Relaxed point defects in CsLaCdTe3 (Cmcm)

Each is one defect in a periodic cell, named by the atoms that it adds and removes. Nearby atoms may have rearranged, and its site needn't be the most stable one. Unless it was free, the lattice is the bulk crystal's, which may come from another functional.

Ca in place of one La atom (CaCd8Cs8La7Te24, charge +1), loosely relaxed in r2SCAN:
48
Lattice="-7.0483 8.5162 0 -11.7471 -8.5162 0 2.3494 8.5162 12.305" pbc="T T T"
La -4.723 0.016 0
Ca -0.581 0.044 0
Te -16.544 -1.349 0.359
Te -11.585 -2.291 0.747
Te -7.041 -2.179 0.711
Te -9.546 6.301 0.731
Te -13.983 1.031 3.045
Te -7.142 9.596 3.041
Cd -11.651 -0.731 3.121
Cd -7.038 -0.654 3.089
Te -9.383 1.065 3.073
Te -4.72 1.114 3.078
Cs -7.115 4.224 3.112
Cs -2.303 4.197 3.147
Cd -9.458 7.823 3.086
Cd -4.725 8.061 3.113
Cs -11.761 4.209 3.155
Cs -9.332 -4.369 3.261
Te -4.695 6.348 5.323
Te -11.712 -2.167 5.514
Te -14.081 6.428 5.509
Te -9.424 6.377 5.503
La -4.681 0.042 6.147
La -7.059 8.497 6.097
La -2.335 8.475 6.146
La -9.409 0.014 6.198
Te -11.783 2.145 6.772
Te -2.315 2.157 6.81
Te -4.698 10.602 6.792
Te -7.039 2.158 6.96
Cs -9.445 4.278 9.146
Cs -4.631 4.326 9.127
Cs -14.159 4.359 9.055
Cd -7.071 0.453 9.177
Cd -11.809 0.761 9.214
Te -11.653 7.435 9.237
Te -7.017 7.411 9.215
Te -2.34 7.443 9.229
Cd -9.311 9.189 9.18
Cd -4.683 9.161 9.207
Cs -7.004 12.844 9.171
Te -9.511 -1.032 9.271
Te -9.256 10.733 11.557
Te -4.694 10.686 11.584
Te -0.167 10.816 11.566
Te -14.157 9.858 11.935
La -11.239 8.473 12.297
La -6.911 8.503 12.295
